Relaxed structures: Zn0.875Cd0.125Se/ZnSe on GaAs(001)

Each layer is strained to the substrate's lattice, and an alloy is one quasirandom cell.

A superlattice of the two layers (Cd3Se48Zn45), relaxed in r2SCAN:
96
Lattice="7.9917 0 0 0 7.9917 0 0 0 34.2396" pbc="T T T"
Cd 4.005 3.998 0.75
Zn 7.989 3.997 0.762
Zn 4 7.987 0.762
Zn 7.988 7.986 0.766
Se 2.001 7.976 2.18
Se 5.991 7.983 2.2
Se 1.9 4.008 2.276
Se 6.096 4.001 2.297
Zn 1.981 1.972 3.608
Zn 6.012 1.972 3.646
Zn 1.981 6.016 3.661
Zn 6.012 6.016 3.672
Se 0.023 1.984 5.047
Se 3.975 1.995 5.019
Se 0.007 6.003 5.097
Se 3.99 5.993 5.069
Zn 0.025 0.02 6.473
Zn 3.968 0.021 6.464
Zn 0.028 3.971 6.473
Zn 3.968 3.971 6.469
Se 6 0.093 7.814
Se 5.995 3.884 7.834
Se 1.986 0 7.915
Se 1.996 3.994 7.941
Zn 6.021 1.973 9.349
Zn 1.972 6.011 9.35
Zn 1.975 1.98 9.353
Cd 6.024 5.994 9.362
Se 4 1.891 10.721
Se 0.002 1.998 10.823
Se 3.887 6.095 10.834
Se 0.111 5.988 10.934
Zn 0.024 0.027 12.298
Zn 3.973 0.029 12.302
Zn 0.028 3.966 12.303
Cd 3.984 3.958 12.305
Se 5.995 0.009 13.701
Se 1.997 0.026 13.751
Se 6.106 3.989 13.812
Se 1.897 3.978 13.858
Zn 1.976 1.972 15.227
Zn 6.016 1.97 15.179
Zn 1.978 6.024 15.184
Zn 6.017 6.024 15.16
Se 4.009 1.995 16.587
Se 7.979 1.977 16.636
Se 4.004 6.004 16.564
Se 7.986 6.021 16.612
Zn 4.003 4.006 17.988
Zn 7.986 4.006 18.004
Zn 4.002 7.989 18
Zn 7.985 7.989 18.051
Se 2.01 0.002 19.426
Se 5.98 0 19.439
Se 2.003 4.003 19.404
Se 5.989 4.005 19.417
Zn 2.001 2.008 20.824
Zn 5.988 2.009 20.833
Zn 2.001 5.993 20.829
Zn 5.988 5.993 20.841
Se 0.001 2.003 22.236
Se 3.992 2.004 22.242
Se 0.002 5.996 22.24
Se 3.992 5.996 22.247
Zn 0 0.005 23.651
Zn 3.993 0.005 23.652
Zn 0 3.998 23.65
Zn 3.993 3.999 23.651
Se 1.997 0.004 25.065
Se 5.991 0.004 25.063
Se 1.999 3.999 25.058
Se 5.99 3.998 25.056
Zn 2.002 2.006 26.47
Zn 5.986 2.006 26.469
Zn 2.002 5.992 26.47
Zn 5.986 5.992 26.469
Se 3.994 2.004 27.891
Se 7.99 2.013 27.868
Se 3.994 5.99 27.892
Se 7.99 5.98 27.868
Zn 0 0.001 29.246
Zn 3.994 0.001 29.298
Zn 0 3.996 29.302
Zn 3.994 3.996 29.315
Se 1.971 -0.001 30.677
Se 6.019 0 30.673
Se 1.991 3.994 30.729
Se 6 3.994 30.726
Zn 1.968 1.974 32.115
Zn 6.023 1.973 32.111
Zn 1.967 6.016 32.116
Zn 6.024 6.016 32.109
Se 3.998 1.887 33.467
Se 3.999 6.102 33.46
Se 7.989 1.995 33.581
Se 7.988 5.992 33.575
